Computed properties of AlSnN2Br (I-4m2)

The formula and the starting structure were drawn at random, so another structure may well be more stable.

Structure relaxed by PBEsol in the program VASP. Also run on that structure: the hybrid HSE03 (VASP) and r2SCAN (VASP). Relaxed separately: the machine-learned potential PET-OMAD-S.

Computing times, on virtual CPUs of a shared server
Method | k-points | One run
PBEsol (VASP) | 7×7×7 | 36 s on 1 CPU
r2SCAN (VASP) | 7×7×7 | 82 s on 1 CPU
HSE03 (VASP) | 4×4×4 | 2.5 min on 4 CPUs
PET-OMAD-S | n/a | under 1 s on 1 CPU
One run is the wall time to compute the 5-atom cell from scratch, at fixed geometry with those k-points, plus any analysis of its bands, orbitals and charges, which differs between methods.

The formation energy's elemental references include the Br2 molecule.

Property | Method and value
Band gap (eV) | PBEsol gives 0.31, HSE03 gives 1.36, r2SCAN gives 0.87
Formation energy (eV/atom) | PBEsol gives −0.250, PET-OMAD-S gives −0.232
Volume per atom (Å³) | PBEsol gives 15.48, PET-OMAD-S gives 15.53
Bulk modulus (GPa) | PBEsol gives 120, PET-OMAD-S gives 118
Harmonic-mean electron mass (m_e) | PBEsol gives 0.072, r2SCAN gives 0.129
Shear modulus (GPa) | PBEsol gives 63, PET-OMAD-S gives 60
Debye temperature from elasticity (K) | PBEsol gives 451, PET-OMAD-S gives 443

In PBEsol the gap is nearly direct; the valence edge is mainly N p; the conduction edge is mainly Sn s and N s.

At 0 K, PBEsol finds no imaginary vibration at the zone centre.

The crystal is tetragonal (I-4m2). Its primitive cell in JSON:
{"lattice_angstrom": [[0.0, -3.6959, 0.0], [-3.6959, 0.0, 0.0], [1.8479, -1.8479, -5.6674]], "species": ["N", "N", "Al", "Br", "Sn"], "fractional": [[0.3403, 0.6597, 0.3193], [0.6597, 0.3403, 0.6807], [0.5, 0.5, 0.0], [0.0, 0.0, 0.0], [0.75, 0.75, 0.5]]}

Al has 4 Br at 2.61 and 2 N at 1.81 Å; Sn has 4 N at 2.11 Å.